Relaxed point defects in Sr4Mo3O10 (I4/mmm)

Each is one defect in a periodic cell, named by the atoms that it adds and removes. Nearby atoms may have rearranged, and its site needn't be the most stable one. Unless it was free, the lattice is the bulk crystal's, which may come from another functional.

One O vacancy (Mo24O79Sr32, net moment 0.9 μB), relaxed in r2SCAN:
135
Lattice="1.9897 1.9897 14.2607 5.969 5.969 -14.2607 1.9913 17.9055 -14.2607" pbc="T T T"
O 7.984 21.89 -24.616
Sr 5.996 21.908 -22.747
O 5.966 17.854 -20.295
Sr 7.985 19.905 -20.08
Mo 5.971 17.91 -18.251
O 5.985 19.904 -18.277
Mo 5.98 21.89 -18.255
Mo 5.975 13.913 -18.247
O 5.964 15.909 -18.169
O 7.965 21.897 -18.24
Sr 4.013 19.919 -16.256
O 5.967 10.034 -16.213
O 5.988 13.847 -16.201
Sr 4.013 15.912 -16.234
O 5.956 17.95 -16.212
Sr 7.968 19.901 -16.242
O 5.986 21.85 -16.208
Sr 7.971 23.869 -16.226
O 6.226 7.958 -14.395
Mo 5.97 5.981 -14.269
Mo 5.97 9.937 -14.256
O 3.984 14.188 -14.273
O 6.229 15.911 -14.319
Mo 5.972 17.902 -14.26
O 7.958 18.164 -14.275
Mo 5.981 21.89 -14.251
O 5.715 11.925 -14.155
Mo 5.97 13.921 -14.246
O 3.987 17.655 -14.236
O 5.738 19.896 -14.229
O 7.969 21.636 -14.249
O 5.947 6.134 -12.287
O 5.974 9.782 -12.305
O 5.944 13.979 -12.303
Sr 3.933 15.936 -12.253
Sr 7.937 15.904 -12.271
O 5.992 17.86 -12.309
Sr 4.005 19.892 -12.312
Sr 7.956 19.893 -12.279
Sr 3.985 11.904 -12.241
O 5.95 11.907 -10.365
O 3.987 6.055 -10.28
Mo 5.966 6.201 -10.265
Mo 5.962 9.727 -10.276
O 3.96 9.863 -10.312
O 1.998 11.95 -10.251
Mo 1.989 13.943 -10.273
O 3.97 13.909 -10.266
Mo 5.962 13.9 -10.274
O 7.934 13.906 -10.314
Mo 5.969 17.905 -10.277
O 7.955 17.901 -10.269
O 3.967 18.015 -10.328
O 6.048 19.896 -10.337
Mo 5.977 21.878 -10.283
O 7.98 21.907 -10.313
O 5.93 15.897 -10.248
Sr 4.028 11.887 -8.478
Sr 7.955 15.898 -8.461
Sr 3.94 15.953 -8.483
Sr 7.956 19.905 -8.454
Sr 3.895 7.978 -8.426
Sr 4.058 19.907 -8.425
O 6 6.071 -8.273
O 2.009 9.919 -8.226
O 5.953 9.867 -8.249
O 5.998 13.838 -8.236
O 1.952 14.003 -8.235
O 5.913 17.939 -8.232
O 5.983 21.841 -8.236
O 3.98 4.046 -6.054
O 4.015 7.917 -6.011
O 7.966 11.86 -6.042
O 3.983 11.964 -6.044
O 3.989 15.883 -6.045
O 7.94 15.972 -6.036
Sr 2.01 5.957 -5.811
Sr 5.945 5.985 -5.807
Sr 5.975 9.941 -5.806
Sr 1.966 9.956 -5.802
Sr 5.944 13.92 -5.818
Sr 6.005 17.877 -5.804
O 1.997 3.978 -3.964
O 1.994 7.96 -3.98
Mo 3.981 7.961 -3.976
O 3.988 9.951 -3.992
O 1.99 11.933 -3.966
Mo 3.979 11.939 -3.99
O 5.971 11.949 -3.968
Mo 7.96 11.941 -3.992
O 7.969 13.92 -4.035
Mo 3.984 15.924 -3.989
O 5.973 15.901 -3.951
O 3.993 17.9 -4.013
Mo 3.989 19.892 -3.971
O 5.961 19.906 -3.969
O 3.98 5.969 -3.923
O 5.987 7.951 -3.93
O 3.973 13.934 -3.934
Sr 2.009 5.966 -1.972
Sr 2.004 9.951 -1.986
Sr 5.982 9.963 -1.979
O 3.978 11.906 -1.951
Sr 5.985 13.924 -1.972
O 4.001 19.821 -1.974
O 3.953 7.993 -1.941
O 3.971 15.975 -1.944
O 1.998 4.228 0.004
O 4.245 5.968 -0.032
O 1.989 7.688 0.038
Mo 3.978 7.953 0.01
O 5.961 8.213 -0.027
O 3.714 9.949 0.046
O 5.965 11.685 -0.002
Mo 3.976 11.943 -0.001
O 4.238 13.931 -0.044
Mo 3.989 15.92 0.01
O 3.733 17.918 0.092
O 3.983 4.013 1.955
Sr 1.944 5.936 2.016
Sr 5.982 6.006 2.019
O 3.999 7.92 1.96
Sr 5.893 9.95 1.964
O 3.961 11.985 1.951
O 4.004 15.869 1.955
O 3.905 9.955 3.926
O 1.998 3.885 3.967
O 3.975 5.96 3.999
Mo 3.97 7.958 3.988
Mo 3.964 11.94 3.986
Sr 1.947 5.927 5.776
O 3.97 7.998 6.026
O 1.976 2.046 8.291
Sr 3.979 4.007 8.451
O 1.988 3.987 10.36
